Relaxed point defects in NiP2 (Pbca)

Each is one defect in a periodic cell, named by the atoms that it adds and removes. Nearby atoms may have rearranged, and its site needn't be the most stable one. Unless it was free, the lattice is the bulk crystal's, which may come from another functional.

One interstitial H atom (HNi16P32), relaxed in r2SCAN with the lattice free:
49
Lattice="5.4506 -5.5027 0.0166 5.4328 0.0154 -10.9185 21.778 0.0419 -21.8136" pbc="T T T"
P 30.575 -5.028 -30.78
P 25.187 -0.96 -28.052
P 26.558 -3.716 -28.045
Ni 27.221 -3.712 -25.883
Ni 24.521 -0.963 -25.896
P 21.146 -0.329 -25.4
P 25.123 -3.092 -25.33
P 22.388 -3.124 -23.828
Ni 21.757 -0.963 -23.35
Ni 24.49 -3.709 -23.218
P 26.551 -4.433 -22.604
P 19.716 -1.667 -22.637
H 22.372 -1.63 -22.056
P 17.029 -0.971 -21.076
P 23.856 -3.721 -21.039
Ni 21.794 -4.424 -20.425
Ni 19.092 -1.673 -20.439
P 19.704 -5.042 -19.867
P 21.143 -2.339 -19.802
P 22.425 -5.053 -18.309
P 18.457 -2.297 -18.317
Ni 19.067 -4.425 -17.756
Ni 16.364 -1.683 -17.774
P 15.656 -3.726 -17.149
P 14.305 -0.972 -17.148
P 18.394 -4.431 -15.593
P 17.031 -1.688 -15.612
Ni 16.327 -3.741 -14.993
Ni 13.626 -0.979 -14.988
P 14.23 -3.116 -14.431
P 10.267 -0.365 -14.438
P 11.5 -3.116 -12.867
P 12.989 -0.353 -12.873
Ni 13.599 -3.732 -12.319
Ni 10.893 -0.982 -12.319
P 15.664 -4.432 -11.685
P 8.824 -1.679 -11.695
P 12.964 -3.736 -10.144
P 6.187 -0.991 -9.842
Ni 10.899 -4.445 -9.527
Ni 8.226 -1.702 -9.48
P 10.314 -2.318 -8.969
P 11.541 -5.062 -7.37
P 7.579 -2.331 -7.375
Ni 8.174 -4.457 -6.85
Ni 5.47 -1.704 -6.832
P 7.504 -4.457 -4.685
P 6.138 -1.702 -4.681
P 2.115 -0.371 -1.994
